Relaxed crystal structures

Tl2VOF5 (Imm2), relaxed in r2SCAN+rVV10:
{"group": "Imm2", "cell": {"a": 6.294, "b": 9.18, "c": 6.477}, "sites": [["Tl", "4d", 0, 0.2372, 0], ["V", "2a", 0, 0, 0.4949], ["O", "2a", 0, 0, 0.246], ["F", "2a", 0, 0, 0.8057], ["F", "4c", 0.2863, 0, 0.5303], ["F", "4d", 0, 0.2, 0.5255]]}

Tl2O2F (C2/m), relaxed in r2SCAN+rVV10:
{"group": "C2/m", "cell": {"a": 5.87, "b": 10.592, "c": 6.743, "beta": 109.63}, "sites": [["Tl", "2a", 0, 0, 0], ["Tl", "4g", 0, 0.3219, 0], ["Tl", "2d", 0, 0.5, 0.5], ["O", "8j", 0.2499, 0.1538, 0.1606], ["F", "4i", 0.7344, 0, 0.2032]]}

Tl3O3F (Pm), relaxed in r2SCAN+rVV10:
{"group": "Pm", "cell": {"a": 5.881, "b": 3.472, "c": 6.646, "beta": 107.84}, "sites": [["Tl", "1a", 0, 0, 0], ["Tl", "1b", 0.5192, 0.5, -0.0021], ["Tl", "1a", 0.5436, 0, 0.4893], ["O", "1a", 0.7261, 0, 0.173], ["O", "1b", 0.2374, 0.5, 0.1428], ["O", "1b", 0.7667, 0.5, 0.8093], ["F", "1a", 0.2689, 0, 0.787]]}

TlO (R-3m), relaxed in r2SCAN+rVV10:
{"group": "R-3m", "cell": {"a": 3.448, "c": 19.048}, "sites": [["Tl", "3a", 0, 0, 0], ["Tl", "3b", 0, 0, 0.5], ["O", "6c", 0, 0, 0.2718]]}

V3O (C2/m), relaxed in r2SCAN+rVV10:
{"group": "C2/m", "cell": {"a": 4.455, "b": 2.872, "c": 7.004, "beta": 102.01}, "sites": [["O", "2a", 0, 0, 0], ["V", "4i", 0.405, 0, 0.1997], ["V", "2c", 0, 0, 0.5]]}

Tl5O4F2 (C2/m), relaxed in r2SCAN+rVV10:
{"group": "C2/m", "cell": {"a": 18.294, "b": 3.411, "c": 6.723, "beta": 78.14}, "sites": [["Tl", "2a", 0, 0, 0], ["Tl", "4i", 0.1742, 0.5, -0.0362], ["Tl", "4i", 0.6565, 0.5, 0.4537], ["O", "4i", 0.1051, 0, 0.1215], ["O", "4i", 0.2556, 0.5, 0.1961], ["F", "4i", 0.9217, 0.5, 0.2329]]}

Tl2O2F (C2/m), relaxed in r2SCAN+rVV10:
{"group": "C2/m", "cell": {"a": 17.577, "b": 3.455, "c": 8.773, "beta": 136.91}, "sites": [["Tl", "2a", 0, 0, 0], ["Tl", "4i", 0.1983, 0.5, 0.0737], ["Tl", "2c", 0, 0, 0.5], ["O", "4i", 0.9284, 0, 0.1064], ["O", "4i", 0.813, 0.5, 0.2122], ["F", "4i", 0.1334, 0.5, 0.2332]]}

TlOF (Cmcm), relaxed in r2SCAN+rVV10:
{"group": "Cmcm", "cell": {"a": 3.477, "b": 13.149, "c": 4.293}, "sites": [["Tl", "4c", 0, 0.3293, 0.25], ["O", "4c", 0, 0.7121, 0.25], ["F", "4c", 0, 0.9328, 0.25]]}

Tl3VO6 (Cm), relaxed in r2SCAN+rVV10:
{"group": "Cm", "cell": {"a": 5.851, "b": 9.572, "c": 7.209, "beta": 120}, "sites": [["V", "2a", 0.03, 0, 0.035], ["Tl", "4b", -0.0308, 0.3314, -0.084], ["Tl", "2a", 0.696, 0, 0.4776], ["O", "4b", 0.1983, 0.1406, 0.1741], ["O", "4b", 0.7385, 0.1513, 0.7857], ["O", "2a", 0.7469, 0, 0.1001], ["O", "2a", 0.1639, 0, 0.8385]]}
